Relaxed crystal structures

Al3W4N8 (P63/mmc), relaxed in r2SCAN:
{"group": "P6_3/mmc", "cell": {"a": 5.69, "c": 10.251}, "sites": [["Al", "6g", 0.5, 0, 0], ["W", "2c", "1/3", "2/3", 0.25], ["W", "6h", 0.8379, 0.6758, 0.25], ["N", "12k", 0.173, 0.346, 0.1186], ["N", "4f", "2/3", "1/3", 0.1133]]}

Hf3Mo9N16 (P2/m), relaxed in r2SCAN:
{"group": "P2/m", "cell": {"a": 4.969, "b": 5.883, "c": 10.667, "beta": 90.83}, "sites": [["Mo", "1a", 0, 0, 0], ["Hf", "1b", 0, 0.5, 0], ["Hf", "2l", 0.5, 0.2498, 0.5], ["Mo", "2m", 0.6444, 0, 0.242], ["Mo", "2n", 0.6458, 0.5, 0.2436], ["Mo", "4o", 0.1445, 0.2503, 0.2548], ["N", "2m", 0.2999, 0, 0.1323], ["N", "2n", 0.3063, 0.5, 0.1387], ["N", "4o", 0.8075, 0.2494, 0.3614], ["N", "2m", 0.3238, 0, 0.3734], ["N", "2n", 0.3221, 0.5, 0.3751], ["N", "4o", 0.8176, 0.2468, 0.1245]]}

Hf3Mo9N16 (P2/m), relaxed in r2SCAN:
{"group": "P2/m", "cell": {"a": 9.938, "b": 5.892, "c": 10.665, "beta": 89.52}, "sites": [["Hf", "2i", 0, 0.25, 0], ["Hf", "2m", 0.2513, 0, 0.4993], ["Hf", "2n", 0.2524, 0.5, 0.4985], ["Mo", "2j", 0.5, 0.2191, 0], ["Mo", "2m", 0.0743, 0, 0.7431], ["Mo", "2m", 0.4273, 0, 0.2551], ["Mo", "2n", 0.0738, 0.5, 0.743], ["Mo", "2n", 0.4268, 0.5, 0.2519], ["Mo", "4o", 0.1765, 0.2496, 0.2412], ["Mo", "4o", 0.3239, 0.2518, 0.7563], ["N", "2m", 0.0886, 0, 0.1236], ["N", "2m", 0.0962, 0, 0.3608], ["N", "2m", 0.4043, 0, 0.6379], ["N", "2m", 0.4075, 0, 0.8742], ["N", "2n", 0.0888, 0.5, 0.1237], ["N", "2n", 0.0969, 0.5, 0.3607], ["N", "2n", 0.4059, 0.5, 0.6393], ["N", "2n", 0.4147, 0.5, 0.879], ["N", "4o", 0.1541, 0.2509, 0.861], ["N", "4o", 0.1629, 0.2508, 0.6236], ["N", "4o", 0.3386, 0.25, 0.3725], ["N", "4o", 0.3494, 0.2469, 0.1342]]}

Al5Mo7N14 (Cmcm), relaxed in r2SCAN:
{"group": "Cmcm", "cell": {"a": 19.933, "b": 4.924, "c": 10.158}, "sites": [["Al", "4a", 0, 0, 0], ["Al", "8e", 0.2843, 0, 0], ["Al", "8e", 0.4239, 0, 0], ["Mo", "4c", 0, 0.6602, 0.25], ["Mo", "8g", 0.1431, 0.6768, 0.25], ["Mo", "8g", 0.2881, 0.661, 0.25], ["Mo", "8g", 0.4274, 0.6631, 0.25], ["N", "8f", 0, 0.3288, 0.1128], ["N", "16h", 0.1426, 0.3512, 0.1204], ["N", "16h", 0.2814, 0.3221, 0.1204], ["N", "16h", 0.4319, 0.3263, 0.1196]]}

Al5Mo7N14 (Cmcm), relaxed in PBEsol:
{"group": "Cmcm", "cell": {"a": 19.849, "b": 4.904, "c": 10.142}, "sites": [["Al", "4a", 0, 0, 0], ["Al", "8e", 0.2842, 0, 0], ["Al", "8e", 0.4238, 0, 0], ["Mo", "4c", 0, 0.6606, 0.25], ["Mo", "8g", 0.143, 0.676, 0.25], ["Mo", "8g", 0.288, 0.661, 0.25], ["Mo", "8g", 0.4275, 0.6634, 0.25], ["N", "8f", 0, 0.3295, 0.1139], ["N", "16h", 0.1428, 0.3488, 0.121], ["N", "16h", 0.282, 0.323, 0.121], ["N", "16h", 0.4315, 0.3271, 0.12]]}

Al5Mo7N14 (C2221), relaxed in r2SCAN:
{"group": "C222_1", "cell": {"a": 19.918, "b": 4.926, "c": 10.16}, "sites": [["Al", "4a", 0.1428, 0, 0], ["Al", "4a", 0.4276, 0, 0], ["Al", "4a", 0.8588, 0, 0], ["Al", "4a", 0.567, 0, 0], ["Al", "4a", 0.7187, 0, 0], ["Mo", "4b", 0, 0.6774, 0.25], ["Mo", "8c", 0.1442, 0.6599, 0.254], ["Mo", "8c", 0.2852, 0.6683, 0.2516], ["Mo", "8c", 0.4304, 0.6613, 0.2518], ["N", "8c", 0.1426, 0.3306, 0.1128], ["N", "8c", 0.2858, 0.3497, 0.1195], ["N", "8c", -0.0006, 0.3518, 0.1202], ["N", "8c", 0.425, 0.325, 0.1194], ["N", "8c", 0.8609, 0.3184, 0.1208], ["N", "8c", 0.5758, 0.3225, 0.1203], ["N", "8c", 0.7114, 0.325, 0.1208]]}

Al5Mo7N14 (Cm), relaxed in r2SCAN:
{"group": "Cm", "cell": {"a": 4.959, "b": 8.59, "c": 35.675, "beta": 92.66}, "sites": [["Al", "4b", 0, 0.3334, 0], ["Al", "4b", 0.0471, 0.3333, 0.1409], ["Al", "4b", 0.0942, 0.3333, 0.2818], ["Al", "4b", 0.1659, 0.3333, 0.4974], ["Al", "4b", 0.2131, 0.3333, 0.6387], ["Al", "4b", 0.2603, 0.3334, 0.7799], ["Al", "2a", 0.7947, 0, 0.3418], ["Al", "4b", 0.7739, 0.3402, 0.3418], ["Mo", "2a", 0.6994, 0, 0.0705], ["Mo", "4b", 0.6857, 0.3378, 0.0705], ["Mo", "2a", 0.3953, 0, 0.2119], ["Mo", "4b", 0.4086, 0.3378, 0.2119], ["Mo", "2a", 0.4717, 0, 0.4274], ["Mo", "4b", 0.478, 0.3355, 0.4274], ["Mo", "2a", 0.8648, 0, 0.5687], ["Mo", "4b", 0.8522, 0.3375, 0.5687], ["Mo", "2a", 0.5618, 0, 0.7099], ["Mo", "4b", 0.5744, 0.3375, 0.7099], ["Mo", "2a", 0.9551, 0, 0.8509], ["Mo", "4b", 0.948, 0.3357, 0.8508], ["Mo", "2a", 0.3048, 0, 0.9293], ["Mo", "4b", 0.3127, 0.3359, 0.9295], ["N", "2a", 0.3643, 0, 0.0338], ["N", "4b", 0.3349, 0.3235, 0.0337], ["N", "2a", 0.3887, 0, 0.1072], ["N", "4b", 0.3595, 0.3236, 0.1072], ["N", "2a", 0.7059, 0, 0.1753], ["N", "4b", 0.735, 0.3237, 0.1753], ["N", "2a", 0.7301, 0, 0.2487], ["N", "4b", 0.7596, 0.3235, 0.2487], ["N", "2a", 0.4573, 0, 0.318], ["N", "4b", 0.4306, 0.3244, 0.318], ["N", "2a", 0.7979, 0, 0.3923], ["N", "4b", 0.7973, 0.3335, 0.3923], ["N", "2a", 0.8051, 0, 0.4642], ["N", "4b", 0.8297, 0.3251, 0.4642], ["N", "2a", 0.53, 0, 0.5323], ["N", "4b", 0.5013, 0.3238, 0.5323], ["N", "2a", 0.5544, 0, 0.6054], ["N", "4b", 0.5257, 0.3238, 0.6054], ["N", "2a", 0.8723, 0, 0.6735], ["N", "4b", 0.9009, 0.3238, 0.6735], ["N", "2a", 0.8965, 0, 0.7467], ["N", "4b", 0.9255, 0.3237, 0.7467], ["N", "2a", 0.6215, 0, 0.8147], ["N", "4b", 0.5968, 0.3253, 0.8147], ["N", "2a", 0.6298, 0, 0.8901], ["N", "4b", 0.6303, 0.3306, 0.8901], ["N", "2a", 0.6386, 0, 0.9656], ["N", "4b", 0.6637, 0.3251, 0.9657]]}
